Relaxed crystal structures

Be2Pb2AsP3 (C2), relaxed in r2SCAN+rVV10:
{"group": "C2", "cell": {"a": 12.414, "b": 5.528, "c": 5.528, "beta": 116.17}, "sites": [["Be", "4c", 0.129, 0, 0.3888], ["Pb", "4c", 0.1253, 0.5117, 0.8725], ["As", "2a", 0, 0.1838, 0], ["P", "2b", 0, 0.8233, 0.5], ["P", "4c", 0.2498, 0.2563, 0.6858]]}

Be2Ge2SbP3 (C2), relaxed in r2SCAN+rVV10:
{"group": "C2", "cell": {"a": 11.964, "b": 5.344, "c": 5.35, "beta": 116.69}, "sites": [["Be", "4c", 0.1342, 0, 0.4072], ["Ge", "4c", 0.1297, 0.5394, 0.8635], ["Sb", "2a", 0, 0.2352, 0], ["P", "2b", 0, 0.8006, 0.5], ["P", "4c", 0.2496, 0.2705, 0.7278]]}

Be2Sn2SbP3 (C2), relaxed in r2SCAN+rVV10:
{"group": "C2", "cell": {"a": 12.405, "b": 5.572, "c": 5.556, "beta": 116.14}, "sites": [["Be", "4c", 0.1344, 0, 0.4079], ["Sn", "4c", 0.1287, 0.5366, 0.865], ["Sb", "2a", 0, 0.2071, 0], ["P", "2b", 0, 0.8222, 0.5], ["P", "4c", 0.2494, 0.2671, 0.7023]]}

Be2Sn2SbP3 (C2), relaxed in r2SCANh:
{"group": "C2", "cell": {"a": 12.418, "b": 5.572, "c": 5.559, "beta": 116.16}, "sites": [["Be", "4c", 0.1342, 0, 0.4069], ["Sn", "4c", 0.1288, 0.5357, 0.8651], ["Sb", "2a", 0, 0.208, 0], ["P", "2b", 0, 0.8202, 0.5], ["P", "4c", 0.2496, 0.2666, 0.7039]]}
